Relaxed surfaces of BaS4Ta10 (P4/mmm)

Miller indices refer to the conventional cell with roughly a = 4.7 Å, c = 13.1 Å. A slab's termination, or an adsorbate's site, needn't be the most stable one. Unless it was free, the lattice is the bulk crystal's, which may come from another functional.

A (001) slab with S4Ta10 beyond the crystal's formula (1 Ba, 8 S and 20 Ta atoms), relaxed in r2SCAN:
29
Lattice="4.6832 0 0 0 4.6832 0 0 0 37.8687" pbc="T T F"
S 2.342 0 7.951
S 0 2.342 7.951
Ta 0 0 8.987
Ta 2.342 2.342 8.984
Ta 2.342 0 10.662
Ta 0 2.342 10.662
Ta 0 0 12.276
Ta 2.342 2.342 12.276
Ta 2.342 0 13.897
Ta 0 2.342 13.897
Ta 0 0 15.516
Ta 2.342 2.342 15.572
S 2.342 0 16.65
S 0 2.342 16.65
Ba 0 0 18.934
S 2.342 0 21.219
S 0 2.342 21.219
Ta 2.342 2.342 22.297
Ta 0 0 22.353
Ta 2.342 0 23.972
Ta 0 2.342 23.972
Ta 0 0 25.593
Ta 2.342 2.342 25.593
Ta 2.342 0 27.207
Ta 0 2.342 27.207
Ta 0 0 28.882
Ta 2.342 2.342 28.884
S 2.342 0 29.917
S 0 2.342 29.917

A (001) slab (2 Ba, 8 S and 20 Ta atoms), relaxed in r2SCAN:
30
Lattice="6.623 0 0 0 6.623 0 0 0 29.1176" pbc="T T F"
Ba 0 0 8.1
S 1.645 1.645 10.184
S 4.978 1.645 10.184
S 1.645 4.978 10.184
S 4.978 4.978 10.184
Ta 3.312 3.312 11.233
Ta 3.312 0 11.261
Ta 0 3.312 11.261
Ta 0 0 11.387
Ta 1.67 1.67 12.938
Ta 4.953 1.67 12.938
Ta 1.67 4.953 12.938
Ta 4.953 4.953 12.938
Ta 0 0 14.546
Ta 3.312 0 14.559
Ta 0 3.312 14.559
Ta 3.312 3.312 14.572
Ta 1.642 1.642 16.18
Ta 4.981 1.642 16.18
Ta 1.642 4.981 16.18
Ta 4.981 4.981 16.18
Ta 3.312 3.312 17.731
Ta 0 0 17.885
Ta 3.312 0 17.857
Ta 0 3.312 17.857
S 1.666 1.666 18.934
S 4.957 1.666 18.934
S 1.666 4.957 18.934
S 4.957 4.957 18.934
Ba 3.312 3.312 21.018
